Relaxed structures from a DFT study of the reaction Al-O-H* + HfCl4 → Al-O-HfCl3* + HCl (next cycle's ligand exchange; following O-H* + AlMe3 → O-AlMe2* + CH4 and then O-AlMe2* + H2O → O-AlMe(OH)* + CH4 and then O-AlMe(OH)* + H2O → O-Al(OH)2* + CH4; the grafted Al is bonded to one O and one OH of the surface) on α-cristobalite SiO2(101) with 4.9 single silanols per nm²

They can include metastable forms and reference structures, such as a clean host or a free molecule. Learned potentials proposed many of the starting structures, and made any amorphous part.

A slab (AlH17O66Si32), relaxed in r2SCAN+rVV10 with the first 40 atoms held:
116
Lattice="12.8567 0 0 -2.0524 12.6918 0 0 0 25" pbc="T T F"
H 7.08 2.814 6
H 3.353 5.987 6
H -0.375 9.16 6
H 8.755 12.333 6
H 1.73 0.184 6.474
H 10.859 3.357 6.474
H 7.132 6.53 6.474
H 3.405 9.703 6.474
O 5.86 1.102 7.332
O 2.133 4.275 7.332
O 11.262 7.448 7.332
O 7.535 10.621 7.332
Si 6.589 2.542 7.355
Si 2.862 5.715 7.355
Si -0.866 8.888 7.355
Si 8.264 12.061 7.355
Si 2.254 0.295 7.843
O 9.267 0.518 7.774
Si 11.383 3.467 7.843
O 5.539 3.691 7.774
Si 7.656 6.64 7.843
O 1.812 6.864 7.774
Si 3.929 9.813 7.843
O 10.941 10.037 7.774
O 0 2.816 7.898
O 9.129 5.989 7.898
O 5.402 9.162 7.898
O 1.675 12.335 7.898
Si 5.232 0.017 8.345
O 2.383 1.84 8.29
Si 1.505 3.19 8.345
O 11.512 5.013 8.29
Si 10.634 6.363 8.345
O 7.785 8.186 8.29
Si 6.907 9.536 8.345
O 4.058 11.358 8.29
O 7.806 2.577 8.414
O 4.078 5.75 8.414
O 0.351 8.923 8.414
O 9.481 12.096 8.414
Si 1.65 8.063 8.85
Si 9.107 1.72 8.853
O 10.406 2.677 8.864
Si 5.378 4.892 8.854
O 6.679 5.849 8.862
O 2.952 9.021 8.863
Si 10.783 11.236 8.856
O -0.777 12.198 8.861
O 5.216 0.675 9.819
O 1.517 3.845 9.815
O 10.65 7.008 9.822
O 6.921 10.185 9.824
O 1.456 7.456 10.332
O 8.934 1.146 10.36
O 5.198 4.321 10.354
O 10.617 10.651 10.353
O 9.173 5.376 11.25
O 5.45 8.54 11.243
Si 4.522 0.469 11.26
O 0.055 2.207 11.251
Si 0.84 3.626 11.258
Si 9.972 6.786 11.263
Si 6.256 9.939 11.267
O 1.697 11.745 11.267
O 3.547 1.696 11.621
O -0.184 4.837 11.571
O 8.964 8.006 11.586
O 5.238 11.156 11.612
Si 9.415 1.384 11.891
Si 5.657 4.551 11.893
Si 1.928 7.707 11.861
Si 11.088 10.883 11.891
O 3.396 7.09 12.125
O 10.875 0.781 12.182
O 7.126 3.937 12.159
O 5.79 6.123 12.243
O 2.059 9.278 12.168
O -0.309 10.274 12.187
O -1.663 12.458 12.221
O 9.503 2.95 12.252
O 5.734 0.492 12.351
Si 12.436 1.148 12.39
O 1.995 3.677 12.382
Si 8.67 4.327 12.386
O 11.125 6.808 12.398
Si 4.936 7.485 12.373
O 7.408 9.975 12.4
Si 1.25 10.661 12.41
Si -0.401 5.948 12.732
Si 8.744 9.12 12.744
Si 5.003 12.343 12.665
O 8.344 0.591 12.836
Si 3.307 2.814 12.788
O 4.597 3.798 12.847
O 0.869 6.945 12.822
O 10.006 10.124 12.831
O 5.145 8.168 13.837
O 1.621 11.25 13.839
O -0.153 1.801 13.855
O 8.913 4.992 13.853
O -0.745 5.22 14.149
O 4.569 11.635 14.132
H 0.767 1.782 14.164
O 2.928 2.153 14.201
H 9.824 4.953 14.179
H 6.032 8.098 14.211
O 8.403 8.396 14.161
H -0.295 4.393 14.349
H 8.807 7.54 14.336
H 5.035 10.842 14.44
H 3.586 1.584 14.693
Al 2.831 11.663 14.986
O 4.653 0.63 15.422
H 5.058 1 16.206
O 3.31 10.56 16.192
H 2.8 9.815 16.499

A slab (AlH17O66Si32), relaxed in r2SCAN+rVV10 with the first 40 atoms held:
116
Lattice="12.8567 0 0 -2.0524 12.6918 0 0 0 25" pbc="T T F"
H 7.08 2.814 6
H 3.353 5.987 6
H -0.375 9.16 6
H 8.755 12.333 6
H 1.73 0.184 6.474
H 10.859 3.357 6.474
H 7.132 6.53 6.474
H 3.405 9.703 6.474
O 5.86 1.102 7.332
O 2.133 4.275 7.332
O 11.262 7.448 7.332
O 7.535 10.621 7.332
Si 6.589 2.542 7.355
Si 2.862 5.715 7.355
Si -0.866 8.888 7.355
Si 8.264 12.061 7.355
Si 2.254 0.294 7.843
O 9.266 0.518 7.774
Si 11.383 3.467 7.843
O 5.539 3.691 7.774
Si 7.656 6.64 7.843
O 1.812 6.864 7.774
Si 3.929 9.813 7.843
O 10.942 10.037 7.774
O 0 2.816 7.898
O 9.129 5.989 7.898
O 5.402 9.162 7.898
O 1.675 12.335 7.898
Si 5.232 0.017 8.345
O 2.383 1.84 8.29
Si 1.505 3.19 8.345
O 11.512 5.013 8.29
Si 10.634 6.363 8.345
O 7.785 8.186 8.29
Si 6.907 9.536 8.345
O 4.058 11.358 8.29
O 7.806 2.577 8.414
O 4.078 5.75 8.414
O 0.351 8.923 8.414
O 9.48 12.096 8.414
Si 1.644 8.062 8.845
Si 9.107 1.72 8.854
O 10.408 2.674 8.865
Si 5.377 4.896 8.861
O 6.683 5.846 8.862
O 2.953 9.013 8.866
Si 10.782 11.238 8.852
O -0.776 12.197 8.862
O 5.238 0.673 9.82
O 1.539 3.827 9.825
O 10.648 7.003 9.824
O 6.955 10.151 9.836
O 1.396 7.446 10.315
O 10.605 10.659 10.347
O 8.925 1.151 10.363
O 5.184 4.383 10.383
O 0.068 2.168 11.227
O 9.212 5.331 11.247
O 1.741 11.677 11.203
Si 4.551 0.409 11.254
Si 0.868 3.577 11.266
Si 9.989 6.755 11.272
O 5.513 8.467 11.252
Si 6.312 9.873 11.282
O 3.564 1.615 11.645
O -0.152 4.785 11.594
O 8.972 7.958 11.621
O 5.277 11.085 11.597
Si 1.901 7.661 11.833
Si 9.409 1.361 11.896
Si 5.637 4.564 11.931
Si 11.097 10.873 11.878
O 3.369 7.013 12.012
O -0.296 10.25 12.122
O 10.877 0.765 12.161
O 7.117 3.962 12.15
O 2.066 9.225 12.168
O -1.647 12.443 12.238
O 9.471 2.917 12.301
O 5.757 0.409 12.352
Si 12.437 1.126 12.376
O 2.01 3.581 12.407
Si 8.666 4.316 12.394
O 5.726 6.114 12.405
O 11.155 6.765 12.39
Si 4.868 7.484 12.371
O 7.442 9.902 12.433
Si 1.261 10.62 12.357
Si -0.387 5.899 12.748
Si 5.032 12.264 12.652
O 8.357 0.532 12.833
Si 3.333 2.734 12.808
O 0.881 6.902 12.835
Si 8.8 9.075 12.792
O 10.029 10.121 12.824
O 4.607 3.734 12.855
O 4.957 8.356 13.748
O -0.172 1.806 13.836
O 1.621 11.242 13.774
O 8.872 5.009 13.853
O 4.619 11.494 14.098
H 0.733 1.747 14.177
O 2.992 2.069 14.234
H 9.781 5.051 14.18
O -0.726 5.17 14.163
O 8.691 8.387 14.246
H -0.377 4.281 14.298
H 8.465 7.452 14.289
H 5.051 10.636 14.265
H 4.319 8.261 14.462
H 3.624 1.47 14.702
Al 2.88 11.472 14.919
O 4.691 0.382 15.519
O 3.315 10.102 15.863
H 5.218 0.772 16.215
H 2.723 9.689 16.489

A slab (AlH17O66Si32), relaxed in r2SCAN+rVV10 with the first 40 atoms held:
116
Lattice="12.8567 0 0 -2.0524 12.6918 0 0 0 27.5" pbc="T T F"
H 7.08 2.814 6
H 3.353 5.987 6
H -0.375 9.16 6
H 8.755 12.333 6
H 1.73 0.184 6.474
H 10.859 3.357 6.474
H 7.132 6.53 6.474
H 3.405 9.703 6.474
O 5.86 1.102 7.332
O 2.133 4.275 7.332
O 11.262 7.448 7.332
O 7.535 10.621 7.332
Si 6.589 2.542 7.355
Si 2.862 5.715 7.355
Si -0.866 8.888 7.355
Si 8.264 12.061 7.355
Si 2.254 0.294 7.843
O 9.266 0.518 7.774
Si 11.383 3.467 7.843
O 5.539 3.691 7.774
Si 7.656 6.64 7.843
O 1.812 6.864 7.774
Si 3.929 9.813 7.843
O 10.942 10.037 7.774
O 0 2.816 7.898
O 9.129 5.989 7.898
O 5.402 9.162 7.898
O 1.675 12.335 7.898
Si 5.232 0.017 8.345
O 2.383 1.84 8.29
Si 1.505 3.19 8.345
O 11.512 5.013 8.29
Si 10.634 6.363 8.345
O 7.785 8.186 8.29
Si 6.907 9.536 8.345
O 4.058 11.358 8.29
O 7.806 2.577 8.414
O 4.078 5.75 8.414
O 0.351 8.923 8.414
O 9.48 12.096 8.414
Si 1.644 8.062 8.845
Si 9.107 1.72 8.854
O 10.408 2.674 8.866
Si 5.377 4.896 8.861
O 6.683 5.846 8.862
O 2.953 9.013 8.866
Si 10.782 11.238 8.852
O -0.776 12.197 8.862
O 5.238 0.672 9.82
O 1.54 3.826 9.825
O 10.647 7.003 9.825
O 6.955 10.152 9.836
O 1.395 7.445 10.314
O 10.605 10.658 10.347
O 8.925 1.152 10.363
O 5.182 4.382 10.383
O 0.07 2.166 11.227
O 9.215 5.328 11.248
O 1.741 11.676 11.205
Si 4.551 0.409 11.254
Si 0.869 3.575 11.266
Si 9.991 6.753 11.273
O 5.514 8.466 11.251
Si 6.312 9.872 11.282
O 3.565 1.615 11.646
O -0.152 4.783 11.594
O 8.972 7.954 11.625
O 5.276 11.084 11.596
Si 1.901 7.66 11.831
Si 9.409 1.36 11.897
Si 5.638 4.563 11.93
Si -1.759 10.872 11.878
O 3.371 7.012 12.009
O 7.118 3.959 12.145
O -0.295 10.248 12.124
O 10.879 0.764 12.161
O 2.067 9.223 12.167
O -1.646 12.442 12.238
O 9.471 2.916 12.305
O 5.757 0.408 12.352
Si 12.438 1.125 12.377
O 2.011 3.581 12.407
Si 8.665 4.315 12.394
O 5.727 6.112 12.403
O 11.158 6.763 12.391
Si 4.869 7.482 12.368
O 7.442 9.901 12.431
Si 1.262 10.618 12.358
Si -0.385 5.896 12.748
Si 5.032 12.262 12.652
O 8.358 0.528 12.833
Si 3.334 2.734 12.809
O 0.884 6.899 12.833
Si 8.801 9.075 12.792
O 10.03 10.119 12.824
O 4.607 3.735 12.856
O 4.956 8.353 13.747
O -0.171 1.804 13.837
O 1.623 11.239 13.775
O 8.865 5.009 13.853
O 4.619 11.492 14.097
H 0.735 1.745 14.177
O 2.993 2.069 14.234
H 9.772 5.056 14.184
O -0.721 5.168 14.164
O 8.688 8.39 14.248
H -0.369 4.281 14.301
H 8.432 7.464 14.292
H 5.05 10.634 14.263
H 4.317 8.252 14.46
H 3.624 1.471 14.703
Al 2.879 11.472 14.921
O 4.69 0.383 15.52
O 3.317 10.107 15.87
H 5.212 0.769 16.221
H 2.735 9.705 16.512

A slab (AlCl4H17HfO66Si32), relaxed in r2SCAN+rVV10 with the first 40 atoms held:
121
Lattice="12.8567 0 0 -2.0524 12.6918 0 0 0 27.5" pbc="T T F"
H 7.08 2.814 6
H 3.353 5.987 6
H -0.375 9.16 6
H 8.755 12.333 6
H 1.73 0.184 6.474
H 10.859 3.357 6.474
H 7.132 6.53 6.474
H 3.405 9.703 6.474
O 5.86 1.102 7.332
O 2.133 4.275 7.332
O 11.262 7.448 7.332
O 7.535 10.621 7.332
Si 6.589 2.542 7.355
Si 2.862 5.715 7.355
Si -0.866 8.888 7.355
Si 8.264 12.061 7.355
Si 2.254 0.294 7.843
O 9.266 0.518 7.774
Si 11.383 3.467 7.843
O 5.539 3.691 7.774
Si 7.656 6.64 7.843
O 1.812 6.864 7.774
Si 3.929 9.813 7.843
O 10.942 10.037 7.774
O 0 2.816 7.898
O 9.129 5.989 7.898
O 5.402 9.162 7.898
O 1.675 12.335 7.898
Si 5.232 0.017 8.345
O 2.383 1.84 8.29
Si 1.505 3.19 8.345
O 11.512 5.013 8.29
Si 10.634 6.363 8.345
O 7.785 8.186 8.29
Si 6.907 9.536 8.345
O 4.058 11.358 8.29
O 7.806 2.577 8.414
O 4.078 5.75 8.414
O 0.351 8.923 8.414
O 9.48 12.096 8.414
Si 1.653 8.063 8.848
Si 9.107 1.721 8.852
O 10.408 2.676 8.864
Si 5.377 4.892 8.856
O 6.678 5.851 8.863
O 2.952 9.024 8.864
Si 10.78 11.235 8.856
O -0.776 12.193 8.863
O 5.233 0.696 9.808
O 1.513 3.822 9.831
O 10.659 7.012 9.818
O 6.896 10.183 9.822
O 1.495 7.445 10.331
O 10.585 10.648 10.349
O 8.933 1.149 10.358
O 5.191 4.333 10.36
Si 4.515 0.467 11.232
O 9.157 5.382 11.224
O 1.688 11.742 11.176
O 0.059 2.196 11.288
Si 0.852 3.609 11.288
Si 9.964 6.786 11.251
O 5.468 8.562 11.33
Si 6.261 9.974 11.281
O 3.531 1.68 11.608
O -0.153 4.834 11.61
O 8.958 8.012 11.556
O 5.241 11.187 11.619
Si 9.419 1.401 11.885
Si 5.658 4.537 11.899
Si 1.932 7.721 11.865
Si 11.074 10.861 11.883
O 7.133 3.934 12.143
O 2.076 9.3 12.132
O -0.31 10.255 12.118
O 10.866 0.771 12.179
O 9.522 2.967 12.236
O 3.399 7.119 12.193
O -1.678 12.431 12.229
O 5.702 0.478 12.348
O 5.775 6.111 12.27
Si 1.239 10.672 12.323
Si 12.427 1.125 12.412
O 2.007 3.637 12.419
Si 8.675 4.336 12.373
O 11.109 6.792 12.39
Si 4.942 7.475 12.411
O 7.444 10.027 12.373
Si -0.402 5.966 12.747
Si 8.737 9.113 12.727
Si 5.002 12.377 12.672
O 8.33 0.639 12.832
Si 3.326 2.776 12.802
O 4.612 3.76 12.847
O 0.847 6.991 12.806
O 10.03 10.073 12.845
O 1.604 11.301 13.739
O 8.904 5.018 13.83
O -0.183 1.741 13.89
O 5.261 8.147 13.907
H 6.231 8.258 14.038
O 8.278 8.369 14.097
O 4.596 11.702 14.148
H 0.724 1.713 14.225
O 2.987 2.082 14.213
H 9.794 4.958 14.201
O -0.744 5.295 14.185
H 8.638 7.509 14.342
H -0.154 4.626 14.543
H 3.594 1.496 14.716
H 5.284 11.203 14.709
Al 2.878 11.524 14.859
Cl 2.779 6.926 15.514
H 2.321 9.417 15.59
O 3.149 9.92 15.605
O 4.574 0.289 15.683
Cl 6.188 10.207 16.016
Hf 4.586 8.319 16.195
H 5.065 0.662 16.414
Cl 6.273 6.693 16.441
Cl 4.057 8.581 18.439

A slab (AlCl4H17HfO66Si32), relaxed in r2SCAN+rVV10 with the first 40 atoms held:
121
Lattice="12.8567 0 0 -2.0524 12.6918 0 0 0 27.5" pbc="T T F"
H 7.08 2.814 6
H 3.353 5.987 6
H -0.375 9.16 6
H 8.755 12.333 6
H 1.73 0.184 6.474
H 10.859 3.357 6.474
H 7.132 6.53 6.474
H 3.405 9.703 6.474
O 5.86 1.102 7.332
O 2.133 4.275 7.332
O 11.262 7.448 7.332
O 7.535 10.621 7.332
Si 6.589 2.542 7.355
Si 2.862 5.715 7.355
Si -0.866 8.888 7.355
Si 8.264 12.061 7.355
Si 2.254 0.294 7.843
O 9.266 0.518 7.774
Si 11.383 3.467 7.843
O 5.539 3.691 7.774
Si 7.656 6.64 7.843
O 1.812 6.864 7.774
Si 3.929 9.813 7.843
O 10.942 10.037 7.774
O 0 2.816 7.898
O 9.129 5.989 7.898
O 5.402 9.162 7.898
O 1.675 12.335 7.898
Si 5.232 0.017 8.345
O 2.383 1.84 8.29
Si 1.505 3.19 8.345
O 11.512 5.013 8.29
Si 10.634 6.363 8.345
O 7.785 8.186 8.29
Si 6.907 9.536 8.345
O 4.058 11.358 8.29
O 7.806 2.577 8.414
O 4.078 5.75 8.414
O 0.351 8.923 8.414
O 9.48 12.096 8.414
Si 1.653 8.063 8.849
Si 9.108 1.72 8.851
O 10.407 2.677 8.863
Si 5.375 4.891 8.853
O 6.677 5.85 8.865
O 2.953 9.024 8.864
Si 10.781 11.237 8.853
O -0.776 12.195 8.862
O 5.244 0.701 9.806
O 1.527 3.831 9.827
O 10.627 7.004 9.827
O 6.904 10.179 9.824
O 8.942 1.129 10.349
O 5.167 4.313 10.345
O 1.501 7.447 10.333
O 10.6 10.652 10.348
Si 4.536 0.463 11.232
O 1.725 11.731 11.172
O 0.059 2.219 11.272
Si 0.868 3.622 11.283
O 9.174 5.396 11.308
Si 9.979 6.798 11.291
O 5.505 8.549 11.346
Si 6.285 9.967 11.288
O 3.541 1.661 11.617
O -0.124 4.853 11.611
O 8.981 8.028 11.627
O 5.25 11.171 11.623
Si 9.446 1.389 11.87
Si 5.672 4.498 11.873
Si 1.957 7.715 11.863
Si -1.745 10.893 11.87
O 7.139 3.866 12.063
O 2.107 9.293 12.135
O -0.281 10.263 12.109
O 10.895 0.755 12.158
O 9.548 2.955 12.204
O 5.804 6.074 12.236
O 3.426 7.105 12.177
O -1.619 12.465 12.193
O 5.728 0.478 12.345
Si 1.27 10.665 12.32
Si 12.449 1.137 12.391
O 2.023 3.629 12.416
Si 8.661 4.297 12.39
O 11.156 6.816 12.394
Si 4.973 7.435 12.394
O 7.47 10.047 12.375
Si 5.029 12.376 12.662
O 8.363 0.624 12.825
Si 3.338 2.765 12.802
O 4.63 3.742 12.845
Si -0.371 5.974 12.76
O 0.885 6.993 12.822
Si 8.783 9.166 12.759
O 10.058 10.15 12.852
O 1.634 11.295 13.737
O -0.166 1.745 13.875
O 8.742 4.863 13.895
O 5.303 8.056 13.913
H 6.273 8.069 14.055
O 8.452 8.387 14.144
O 4.631 11.711 14.148
H 0.741 1.714 14.21
O 2.995 2.078 14.218
O -0.698 5.297 14.194
H 9.591 5.123 14.265
H -0.179 4.544 14.489
H 3.602 1.493 14.718
H 5.325 11.207 14.684
Al 2.912 11.518 14.851
H 8.35 8.881 14.964
Cl 2.821 6.894 15.558
H 2.382 9.399 15.559
O 3.209 9.904 15.571
O 4.6 0.268 15.696
Cl 6.284 10.171 15.962
Hf 4.622 8.298 16.19
H 5.105 0.65 16.412
Cl 6.331 6.715 16.492
Cl 4.106 8.649 18.425

A slab (AlCl4H17HfO66Si32), relaxed in r2SCAN+rVV10 with the first 40 atoms held:
121
Lattice="12.8567 0 0 -2.0524 12.6918 0 0 0 27.5" pbc="T T F"
H 7.08 2.814 6
H 3.353 5.987 6
H -0.375 9.16 6
H 8.755 12.333 6
H 1.73 0.184 6.474
H 10.859 3.357 6.474
H 7.132 6.53 6.474
H 3.405 9.703 6.474
O 5.86 1.102 7.332
O 2.133 4.275 7.332
O 11.262 7.448 7.332
O 7.535 10.621 7.332
Si 6.589 2.542 7.355
Si 2.862 5.715 7.355
Si -0.866 8.888 7.355
Si 8.264 12.061 7.355
Si 2.254 0.294 7.843
O 9.266 0.518 7.774
Si 11.383 3.467 7.843
O 5.539 3.691 7.774
Si 7.656 6.64 7.843
O 1.812 6.864 7.774
Si 3.929 9.813 7.843
O 10.942 10.037 7.774
O 0 2.816 7.898
O 9.129 5.989 7.898
O 5.402 9.162 7.898
O 1.675 12.335 7.898
Si 5.232 0.017 8.345
O 2.383 1.84 8.29
Si 1.505 3.19 8.345
O 11.512 5.013 8.29
Si 10.634 6.363 8.345
O 7.785 8.186 8.29
Si 6.907 9.536 8.345
O 4.058 11.358 8.29
O 7.806 2.577 8.414
O 4.078 5.75 8.414
O 0.351 8.923 8.414
O 9.48 12.096 8.414
Si 1.647 8.062 8.847
Si 9.108 1.721 8.851
O 10.408 2.676 8.864
Si 5.377 4.893 8.856
O 6.679 5.85 8.862
O 2.951 9.019 8.865
Si 10.784 11.236 8.857
O -0.776 12.198 8.862
O 5.224 0.675 9.819
O 1.523 3.844 9.816
O 10.659 7.014 9.818
O 6.908 10.169 9.834
O 1.428 7.442 10.319
O 8.937 1.15 10.359
O 5.198 4.323 10.356
O 10.626 10.656 10.357
O 0.076 2.195 11.246
O 9.17 5.387 11.235
Si 4.526 0.459 11.255
Si 0.853 3.617 11.26
Si 9.977 6.792 11.257
O 5.458 8.544 11.308
Si 6.269 9.939 11.294
O 1.713 11.727 11.253
O 3.542 1.674 11.627
O -0.177 4.822 11.578
O 8.976 8.016 11.577
O 5.262 11.169 11.639
Si 1.923 7.675 11.841
Si 9.433 1.404 11.882
Si 5.665 4.545 11.894
Si -1.758 10.881 11.896
O 7.138 3.933 12.147
O 3.388 7.039 12.062
O 2.07 9.248 12.145
O 10.886 0.784 12.172
O 9.529 2.969 12.238
O -0.293 10.272 12.187
O -1.65 12.455 12.234
O 5.788 6.113 12.262
O 5.726 0.477 12.36
Si 12.447 1.146 12.39
O 2.009 3.666 12.384
Si 8.68 4.338 12.375
O 11.131 6.8 12.39
Si 4.907 7.459 12.392
O 7.432 9.978 12.414
Si 1.272 10.633 12.383
Si -0.402 5.936 12.736
Si 5.026 12.372 12.671
O 8.355 0.631 12.835
Si 3.318 2.8 12.79
O 4.614 3.771 12.844
O 0.871 6.932 12.823
Si 8.763 9.112 12.756
O 10.025 10.119 12.837
O 8.916 5.011 13.838
O 1.684 11.204 13.816
O -0.154 1.809 13.851
O 4.979 8.096 13.884
H 0.759 1.78 14.178
O 2.937 2.143 14.206
H 9.82 4.962 14.182
O -0.753 5.215 14.152
O 8.449 8.373 14.164
O 4.61 11.72 14.166
H 8.777 7.477 14.296
H 5.847 8.21 14.289
H -0.31 4.386 14.362
H 3.578 1.6 14.732
H 5.273 11.193 14.684
Al 2.883 11.701 14.917
O 4.617 0.575 15.529
H 2.815 9.579 15.933
Cl 6.363 10.26 16.131
O 3.238 10.429 16.111
H 4.929 0.86 16.39
Hf 4.648 10.164 17.802
Cl 3.408 8.198 18.085
Cl 3.886 12.272 18.483
Cl 6.131 9.792 19.556

A slab (AlCl4H17HfO66Si32), relaxed in r2SCAN+rVV10 with the first 40 atoms held:
121
Lattice="12.8567 0 0 -2.0524 12.6918 0 0 0 27.5" pbc="T T F"
H 7.08 2.814 6
H 3.353 5.987 6
H -0.375 9.16 6
H 8.755 12.333 6
H 1.73 0.184 6.474
H 10.859 3.357 6.474
H 7.132 6.53 6.474
H 3.405 9.703 6.474
O 5.86 1.102 7.332
O 2.133 4.275 7.332
O 11.262 7.448 7.332
O 7.535 10.621 7.332
Si 6.589 2.542 7.355
Si 2.862 5.715 7.355
Si -0.866 8.888 7.355
Si 8.264 12.061 7.355
Si 2.254 0.294 7.843
O 9.266 0.518 7.774
Si 11.383 3.467 7.843
O 5.539 3.691 7.774
Si 7.656 6.64 7.843
O 1.812 6.864 7.774
Si 3.929 9.813 7.843
O 10.942 10.037 7.774
O 0 2.816 7.898
O 9.129 5.989 7.898
O 5.402 9.162 7.898
O 1.675 12.335 7.898
Si 5.232 0.017 8.345
O 2.383 1.84 8.29
Si 1.505 3.19 8.345
O 11.512 5.013 8.29
Si 10.634 6.363 8.345
O 7.785 8.186 8.29
Si 6.907 9.536 8.345
O 4.058 11.358 8.29
O 7.806 2.577 8.414
O 4.078 5.75 8.414
O 0.351 8.923 8.414
O 9.48 12.096 8.414
Si 1.647 8.064 8.848
Si 9.106 1.718 8.855
O 10.408 2.674 8.866
Si 5.377 4.893 8.855
O 6.681 5.847 8.865
O 2.955 9.015 8.864
Si 10.785 11.236 8.851
O -0.78 12.204 8.862
O 5.238 0.718 9.797
O 1.502 3.846 9.815
O 10.648 6.994 9.83
O 6.923 10.156 9.839
O 1.427 7.465 10.328
O 10.641 10.634 10.341
O 8.939 1.132 10.358
O 5.185 4.335 10.361
O 1.833 11.643 11.137
Si 4.592 0.396 11.236
O 0.086 2.2 11.292
Si 0.861 3.622 11.27
O 9.268 5.319 11.296
Si 10.022 6.755 11.297
O 5.585 8.443 11.312
Si 6.339 9.874 11.314
O -0.139 4.819 11.65
O 3.531 1.541 11.664
O 8.996 7.95 11.653
O 5.279 11.047 11.69
Si 1.972 7.673 11.837
Si 9.436 1.327 11.89
Si 5.701 4.489 11.89
Si -1.685 10.849 11.86
O 3.432 6.996 11.991
O 10.906 0.706 12.144
O 7.177 3.877 12.069
O -0.205 10.267 12.103
O 2.15 9.229 12.193
O -1.605 12.428 12.197
O 5.814 0.459 12.303
O 9.542 2.883 12.286
O 2.076 3.643 12.337
Si 1.358 10.636 12.339
Si 12.459 1.09 12.362
Si 8.708 4.266 12.397
O 5.779 6.029 12.363
O 11.198 6.798 12.403
Si 4.941 7.412 12.382
O 7.519 9.941 12.41
Si 3.355 2.747 12.722
Si 5.038 12.265 12.705
O 8.39 0.518 12.842
O 4.685 3.63 12.821
Si -0.341 5.957 12.795
O 0.954 6.923 12.845
Si 8.855 9.097 12.8
O 10.126 10.092 12.825
O 1.738 11.352 13.699
O -0.037 1.763 13.813
O 5.071 8.179 13.809
O 8.812 4.898 13.884
H 1.965 2.015 14.238
O 2.938 2.126 14.206
O -0.68 5.301 14.237
O 4.559 11.68 14.186
H 9.689 5.048 14.256
O 8.748 8.475 14.283
H 8.113 7.773 14.445
H 12.551 1.331 14.629
H 4.57 7.883 14.573
H 4.988 10.91 14.587
H -0.037 4.755 14.698
Al 2.677 11.74 15.09
H 5.934 1.189 15.241
O 5.08 0.796 15.442
Cl 4.968 3.889 15.983
O 3.324 10.499 16.08
Cl 0.64 12.344 16.299
Hf 3.619 2.004 16.43
Cl 1.432 2.944 16.679
H 2.899 10.223 16.89
Cl 4.245 1.744 18.652

A slab (AlCl3H16HfO66Si32), relaxed in r2SCAN+rVV10 with the first 40 atoms held:
119
Lattice="12.8567 0 0 -2.0524 12.6918 0 0 0 27.5" pbc="T T F"
H 7.08 2.814 6
H 3.353 5.987 6
H -0.375 9.16 6
H 8.755 12.333 6
H 1.73 0.184 6.474
H 10.859 3.357 6.474
H 7.132 6.53 6.474
H 3.405 9.703 6.474
O 5.86 1.102 7.332
O 2.133 4.275 7.332
O 11.262 7.448 7.332
O 7.535 10.621 7.332
Si 6.589 2.542 7.355
Si 2.862 5.715 7.355
Si -0.866 8.888 7.355
Si 8.264 12.061 7.355
Si 2.254 0.294 7.843
O 9.266 0.518 7.774
Si 11.383 3.467 7.843
O 5.539 3.691 7.774
Si 7.656 6.64 7.843
O 1.812 6.864 7.774
Si 3.929 9.813 7.843
O 10.942 10.037 7.774
O 0 2.816 7.898
O 9.129 5.989 7.898
O 5.402 9.162 7.898
O 1.675 12.335 7.898
Si 5.232 0.017 8.345
O 2.383 1.84 8.29
Si 1.505 3.19 8.345
O 11.512 5.013 8.29
Si 10.634 6.363 8.345
O 7.785 8.186 8.29
Si 6.907 9.536 8.345
O 4.058 11.358 8.29
O 7.806 2.577 8.414
O 4.078 5.75 8.414
O 0.351 8.923 8.414
O 9.48 12.096 8.414
Si 1.652 8.065 8.847
Si 9.107 1.72 8.853
O 10.407 2.676 8.865
Si 5.377 4.891 8.854
O 6.677 5.852 8.864
O 2.955 9.021 8.863
Si 10.781 11.236 8.854
O -0.777 12.195 8.862
O 5.234 0.712 9.799
O 1.504 3.827 9.828
O 10.678 7.002 9.82
O 6.886 10.162 9.838
O 1.486 7.459 10.332
O 10.59 10.64 10.341
O 8.934 1.144 10.358
O 5.19 4.326 10.357
O 1.733 11.716 11.14
Si 4.527 0.457 11.225
O 9.159 5.372 11.215
Si 9.975 6.772 11.245
O 0.065 2.198 11.297
Si 0.855 3.613 11.291
Si 6.284 9.954 11.313
O 5.493 8.54 11.386
O 8.975 8.008 11.529
O 3.52 1.645 11.62
O -0.15 4.836 11.626
O 5.263 11.156 11.687
Si 9.43 1.386 11.884
Si 5.663 4.5 11.896
Si 1.935 7.725 11.864
Si -1.754 10.856 11.867
O 7.144 3.909 12.127
O -0.278 10.251 12.083
O 10.878 0.753 12.166
O 9.54 2.955 12.232
O 3.398 7.09 12.162
O 2.109 9.295 12.157
O -1.656 12.426 12.207
O 5.726 0.487 12.324
O 5.776 6.071 12.294
Si 1.267 10.675 12.311
Si 12.438 1.113 12.409
O 2.026 3.646 12.403
Si 8.685 4.318 12.358
O 11.1 6.77 12.402
Si 4.935 7.428 12.415
O 7.471 9.987 12.404
Si 8.786 9.088 12.725
Si 5.005 12.38 12.702
O 8.344 0.633 12.841
Si 3.319 2.755 12.803
O 4.629 3.715 12.846
Si -0.394 5.972 12.76
O 0.848 7.002 12.806
O 10.067 10.064 12.832
O 1.612 11.358 13.701
O 8.907 5.002 13.82
O -0.185 1.703 13.896
O 5.217 8.064 13.953
O 8.412 8.299 14.094
H 6.142 8.373 14.058
H 0.727 1.719 14.221
O 2.954 2.093 14.219
H 9.789 4.91 14.203
O -0.718 5.322 14.211
H 8.784 7.421 14.234
O 4.567 11.763 14.194
H 3.552 1.501 14.737
H -0.033 4.831 14.672
H 5.243 11.245 14.721
Al 2.791 11.564 14.921
Cl 2.901 6.728 15.398
O 4.494 0.385 15.657
O 3.114 10.09 15.768
Cl 6.297 9.985 15.861
Hf 4.229 8.61 15.966
H 4.913 0.733 16.442
Cl 4.457 8.185 18.243
